Relaxed surfaces of Ti2AlW (Fm-3m)

Miller indices refer to the conventional cell with roughly a = 6.3 Å. A slab's termination, or an adsorbate's site, needn't be the most stable one. Unless it was free, the lattice is the bulk crystal's, which may come from another functional.

A (110) slab (7 Al, 14 Ti and 7 W atoms), relaxed in r2SCAN:
28
Lattice="4.481 0 0 0 6.3371 0 0 0 28.183" pbc="T T F"
Al 0 0 7.434
Ti 2.241 1.638 7.37
Ti 2.241 4.699 7.37
W 0 3.169 7.542
W 2.241 0 9.581
Ti 0 1.616 9.618
Al 2.241 3.169 9.622
Ti 0 4.721 9.618
Al 0 0 11.831
Ti 2.241 1.579 11.846
Ti 2.241 4.758 11.846
W 0 3.169 11.88
W 2.241 0 14.092
Ti 0 1.576 14.092
Al 2.241 3.169 14.092
Ti 0 4.761 14.092
Ti 2.241 1.579 16.337
W 0 3.169 16.303
Ti 2.241 4.758 16.337
Al 0 0 16.352
W 2.241 0 18.602
Ti 0 1.616 18.565
Al 2.241 3.169 18.561
Ti 0 4.721 18.565
W 0 3.169 20.641
Al 0 0 20.749
Ti 2.241 1.638 20.813
Ti 2.241 4.699 20.813

A (310) slab (11 Al, 22 Ti and 11 W atoms), relaxed in r2SCAN:
44
Lattice="6.3371 0 0 0 10.0198 0 0 0 24.7598" pbc="T T F"
Al 0 0.107 7.45
Ti 1.532 5.001 7.501
Ti 4.805 5.001 7.501
W 3.169 0.018 7.652
Al 3.169 2.992 8.313
Ti 1.6 8.059 8.306
Ti 4.737 8.059 8.306
W 0 3.136 8.386
W 3.169 5.979 9.325
Ti 1.604 1.022 9.37
Ti 4.733 1.022 9.37
Al 0 6.043 9.449
Al 3.169 9.031 10.308
Ti 1.573 3.991 10.358
Ti 4.764 3.991 10.358
W 0 9.001 10.371
Al 0 1.973 11.432
W 3.169 2.018 11.407
Ti 1.601 7.031 11.365
Ti 4.736 7.031 11.365
Ti 1.623 0 12.38
Ti 4.714 0 12.38
W 0 5.01 12.38
Al 3.169 5.01 12.38
Al 0 8.047 13.328
Ti 1.601 2.989 13.395
Ti 4.736 2.989 13.395
W 3.169 8.002 13.353
W 0 1.019 14.389
Ti 1.573 6.029 14.402
Ti 4.764 6.029 14.402
Al 3.169 0.989 14.451
Al 0 3.977 15.311
W 3.169 4.04 15.435
Ti 1.604 8.998 15.39
Ti 4.733 8.998 15.39
W 0 6.884 16.374
Al 3.169 7.028 16.447
Ti 1.6 1.961 16.454
Ti 4.737 1.961 16.454
W 3.169 10.002 17.108
Ti 1.532 5.019 17.259
Ti 4.805 5.019 17.259
Al 0 9.913 17.31

A (311) slab (14 Al, 28 Ti and 14 W atoms), relaxed in r2SCAN:
56
Lattice="7.7613 0 0 2.5871 8.5805 0 0 0 28.115" pbc="T T F"
W 2.575 3.907 7.767
Ti 7.924 4.646 7.832
Ti 6.462 0.367 7.971
Al 3.922 1.277 8.373
Al 5.176 5.362 8.373
Ti 1.257 1.958 8.825
Ti 2.567 6.252 8.839
W 6.462 2.677 9.255
W 7.785 7.05 9.289
Ti 5.145 7.811 9.635
Ti 3.852 3.528 9.822
Al 1.319 4.281 10.234
Al 7.749 0.008 10.304
Ti 5.187 0.773 10.69
Ti 6.524 5.056 10.656
W 2.569 1.527 11.191
W 3.906 5.887 11.192
Ti 7.755 2.352 11.668
Ti 9.043 6.625 11.674
Al 6.433 7.409 12.102
Al 5.178 3.129 12.177
Ti 2.584 3.902 12.623
Ti 3.875 8.194 12.63
W 6.466 0.394 13.114
W 7.762 4.679 13.096
Ti 3.881 1.161 13.572
Ti 5.19 5.465 13.596
Al 1.294 1.95 14.057
Al 2.587 6.24 14.057
Ti 6.468 2.74 14.543
Ti 7.746 7.015 14.519
W 3.882 3.507 15.001
W 5.174 7.802 15.019
Ti 1.3 4.287 15.485
Ti 2.591 8.579 15.492
Al 5.171 0.771 15.938
Al 6.503 5.071 16.013
Ti 2.594 1.548 16.447
Ti 3.893 5.855 16.441
W 7.78 2.373 16.924
W 9.029 6.594 16.923
Ti 5.162 3.127 17.425
Ti 6.412 7.425 17.459
Al 2.6 3.892 17.811
Al 3.855 8.2 17.881
Ti 6.496 0.372 18.293
Ti 7.791 4.67 18.48
W 5.15 5.431 18.826
W 3.887 1.223 18.86
Ti 1.33 1.942 19.29
Ti 2.607 6.229 19.276
Al 6.427 2.624 19.742
Al 7.76 7.119 19.742
Ti 3.887 3.533 20.144
Ti 5.011 7.834 20.283
W 2.599 8.574 20.348

A (111) slab (8 Al, 16 Ti and 8 W atoms), relaxed in r2SCAN:
32
Lattice="4.481 0 0 0 7.7613 0 0 0 29.3749" pbc="T T F"
Al 0 0.037 7.646
Ti 2.241 6.317 8.222
Ti 0 2.733 8.273
W 2.241 1.24 9.164
W 0 5.241 9.303
Ti 2.241 3.842 9.958
Ti 0 0.034 10.194
Al 0 2.633 11.003
Al 2.241 6.428 10.987
Ti 2.241 1.298 11.932
Ti 0 5.182 11.975
W 2.241 3.877 12.848
W 0 0.01 12.88
Ti 0 2.595 13.756
Ti 2.241 6.457 13.753
Al 2.241 1.3 14.671
Al 0 5.168 14.704
Ti 0 0.011 15.622
Ti 2.241 3.872 15.619
W 0 2.591 16.527
W 2.241 6.458 16.495
Ti 2.241 1.286 17.4
Ti 0 5.17 17.443
Al 0 0.04 18.388
Al 2.241 3.835 18.372
Ti 2.241 6.434 19.181
Ti 0 2.626 19.417
W 2.241 1.227 20.072
W 0 5.228 20.211
Ti 2.241 3.735 21.102
Ti 0 0.151 21.153
Al 2.241 6.43 21.728

A (531) slab (20 Al, 40 Ti and 20 W atoms), relaxed in r2SCAN:
80
Lattice="7.7613 0 0 2.5871 15.3056 0 0 0 25.4517" pbc="T T F"
W 2.663 10.169 7.745
Ti 5.111 10.883 7.703
Ti 3.831 3.267 7.814
Al 6.353 4.192 8.001
Al 7.781 11.756 8.006
Ti 2.62 12.638 8.191
Ti 1.307 4.985 8.252
W 3.821 5.692 8.504
W 5.17 13.493 8.59
Ti 6.46 6.815 8.69
Ti 7.666 14.424 8.654
Al 1.331 7.662 8.906
Al 2.586 15.267 9.027
Ti 2.624 0.875 9.249
Ti 3.929 8.531 9.253
W 5.145 1.769 9.53
W 6.469 9.392 9.519
Ti 7.785 2.624 9.704
Ti 9.1 10.26 9.818
Al 3.869 11.124 10.073
Al 2.584 3.498 10.17
Ti 5.13 4.349 10.346
Ti 6.44 11.992 10.316
W 7.755 5.239 10.524
W 9.036 12.919 10.576
Ti 2.606 6.128 10.826
Ti 3.892 13.748 10.854
Al 5.201 6.995 11.14
Al 6.463 14.623 11.103
Ti 7.754 7.89 11.332
Ti 6.432 0.225 11.372
W 1.281 1.114 11.599
W 2.595 8.743 11.684
Ti 5.184 9.61 11.924
Ti 3.887 1.948 11.954
Al 6.492 2.822 12.188
Al 7.778 10.489 12.236
Ti 1.278 3.718 12.484
Ti 2.591 11.385 12.458
W 3.873 4.594 12.723
W 5.182 12.242 12.729
Ti 6.464 5.451 12.994
Ti 7.777 13.118 12.967
Al 1.277 6.347 13.216
Al 2.563 14.014 13.264
Ti 3.871 7.226 13.527
Ti 5.167 14.888 13.498
W 6.46 8.093 13.767
W 5.187 0.416 13.853
Ti 7.797 1.306 14.08
Ti 9.063 8.946 14.12
Al 2.592 2.213 14.349
Al 3.854 9.841 14.312
Ti 5.163 3.089 14.598
Ti 6.449 10.708 14.626
W 7.78 3.917 14.876
W 9.062 11.597 14.928
Ti 2.615 4.844 15.136
Ti 3.925 12.487 15.106
Al 6.471 13.338 15.281
Al 5.186 5.712 15.379
Ti 7.716 6.576 15.634
Ti 9.032 14.212 15.748
W 2.586 7.444 15.932
W 3.91 15.067 15.922
Ti 3.844 0.655 16.203
Ti 5.126 8.305 16.198
Al 6.469 1.569 16.425
Al 7.723 9.174 16.546
Ti 1.389 2.412 16.797
Ti 2.595 10.021 16.762
W 3.884 3.343 16.862
W 5.234 11.144 16.948
Ti 7.748 11.851 17.199
Ti 6.434 4.198 17.261
Al 1.274 5.08 17.445
Al 2.702 12.644 17.451
Ti 5.224 13.569 17.638
Ti 3.944 5.953 17.749
W 6.392 6.667 17.706

A (331) slab (14 Al, 28 Ti and 14 W atoms), relaxed in r2SCAN:
56
Lattice="8.962 0 0 2.2405 9.7661 0 0 0 24.9168" pbc="T T F"
Al 2.244 9.602 7.628
Ti 4.585 8.215 7.825
Ti 8.861 8.216 7.827
W 6.719 6.703 8.322
W 2.247 6.803 8.256
Ti 4.468 5.247 8.446
Ti 8.98 5.247 8.454
Al 6.707 3.629 8.839
Al 2.255 3.672 8.865
Ti 4.475 1.999 9.098
Ti 8.967 2.112 9.14
W 2.19 0.531 9.576
W 6.775 0.529 9.571
Ti 6.719 8.815 9.893
Ti 2.243 8.72 10.042
Al 4.496 7.224 10.328
Al 8.949 7.224 10.328
Ti 6.719 5.669 10.639
Ti 2.246 5.683 10.672
W 4.478 4.075 10.938
W 8.965 4.106 10.958
Ti 2.241 2.55 11.344
Ti 6.721 2.536 11.332
Al 4.478 1.07 11.719
Al 8.965 1.076 11.758
Ti 4.479 9.293 12.114
Ti 8.965 9.288 12.111
W 6.719 7.725 12.418
W 2.243 7.695 12.498
Ti 4.483 6.128 12.802
Ti 8.959 6.132 12.806
Al 2.243 4.584 13.198
Al 6.719 4.578 13.159
Ti 4.481 3.104 13.573
Ti 8.962 3.118 13.585
W 6.718 1.548 13.959
W 2.243 1.579 13.979
Ti 6.716 9.738 14.245
Ti 2.243 9.751 14.278
Al 4.466 8.196 14.589
Al 8.975 8.196 14.589
Ti 6.719 6.701 14.875
Ti 2.243 6.605 15.023
W 4.532 5.123 15.341
W 8.909 5.125 15.345
Ti 6.717 3.542 15.777
Ti 2.247 3.656 15.819
Al 4.466 1.982 16.052
Al 8.977 2.025 16.077
Ti 2.254 0.407 16.471
Ti 6.704 0.407 16.462
W 2.243 8.717 16.595
W 6.715 8.617 16.661
Ti 4.377 7.206 17.092
Ti 9.063 7.204 17.09
Al 6.718 5.818 17.288

A (531) slab (10 Al, 20 Ti and 10 W atoms), relaxed in r2SCAN with the first 16 atoms held:
40
Lattice="7.7613 0 0 -1.2936 7.6528 0 0 0 25.1839" pbc="T T F"
W 1.294 6.778 10.583
Ti 1.294 1.531 10.851
Al 0 3.936 11.119
Ti 6.468 6.341 11.387
W 6.468 1.093 11.655
Ti 5.174 3.498 11.922
Al 3.881 5.904 12.19
Ti 3.881 0.656 12.458
W 2.587 3.061 12.726
Ti 1.294 5.466 12.994
Al 1.294 0.219 13.261
Ti 0 2.624 13.529
W 6.468 5.029 13.797
Ti 5.174 7.434 14.065
Al 5.174 2.187 14.333
Ti 3.881 4.592 14.6
W 5.031 0.926 7.733
Ti 3.927 3.227 7.705
Al 2.632 5.711 7.99
Ti 2.6 0.473 8.185
W 1.388 2.852 8.561
Ti 0.031 5.204 8.67
Al 7.728 0.019 8.967
Ti 6.442 2.452 9.251
W 5.192 4.823 9.532
Ti 3.875 7.256 9.799
Al 3.888 1.953 10.068
Ti 2.615 4.346 10.301
W 2.577 7.001 14.944
Ti 2.566 1.786 15.108
Al 1.309 4.154 15.306
Ti -0.013 6.524 15.733
W 0.017 1.359 15.918
Ti 6.478 3.694 16.187
Al 5.119 6.119 16.47
Ti 5.221 0.95 16.77
W 3.703 3.315 16.914
Ti 2.532 5.652 17.218
Al 2.611 0.534 17.441
Ti 1.293 2.88 17.65

A (210) slab (16 Al, 32 Ti and 16 W atoms), relaxed in r2SCAN:
64
Lattice="6.3371 0 0 0 14.1702 0 0 0 26.0762" pbc="T T F"
Ti 1.643 2.097 7.532
Ti 4.694 2.097 7.532
Al 0 0.036 8.141
W 3.169 0.159 8.215
Al 3.169 7.208 8.187
W 0 7.124 8.372
Ti 1.56 5.041 8.726
Ti 4.777 5.041 8.726
Ti 1.629 12.043 8.784
Ti 4.708 12.043 8.784
Al 0 9.91 9.412
W 0 2.823 9.452
W 3.169 9.965 9.468
Al 3.169 2.904 9.596
Ti 1.611 0.726 10.229
Ti 4.726 0.726 10.229
Ti 1.571 7.832 10.234
Ti 4.766 7.832 10.234
Al 0 5.714 10.862
W 3.169 5.656 10.91
W 0 12.747 10.862
Al 3.169 12.743 10.911
Ti 1.557 3.576 11.621
Ti 4.781 3.576 11.621
Ti 1.609 10.609 11.561
Ti 4.728 10.609 11.561
W 3.169 1.449 12.344
Al 0 1.413 12.357
W 0 8.516 12.379
Al 3.169 8.489 12.422
Ti 1.566 6.381 13.041
Ti 4.771 6.381 13.041
Ti 1.602 13.457 13.035
Ti 4.735 13.457 13.035
W 0 4.219 13.732
Al 3.169 4.255 13.72
Al 0 11.349 13.654
W 3.169 11.322 13.697
Ti 1.612 2.092 14.455
Ti 4.725 2.092 14.455
Ti 1.56 9.229 14.515
Ti 4.777 9.229 14.515
W 0 0.012 15.166
Al 0 7.096 15.165
W 3.169 7.092 15.214
Al 3.169 14.124 15.214
Ti 1.558 4.942 15.847
Ti 4.779 4.942 15.847
Ti 1.597 12.006 15.842
Ti 4.74 12.006 15.842
Al 0 2.764 16.48
W 3.169 2.845 16.624
W 0 9.873 16.608
Al 3.169 9.928 16.664
Ti 1.54 7.795 17.293
Ti 4.797 7.795 17.293
Ti 1.609 0.627 17.35
Ti 4.728 0.627 17.35
W 3.169 12.714 17.704
W 0 5.509 17.861
Al 3.169 5.632 17.935
Al 0 12.63 17.889
Ti 1.526 3.571 18.544
Ti 4.811 3.571 18.544
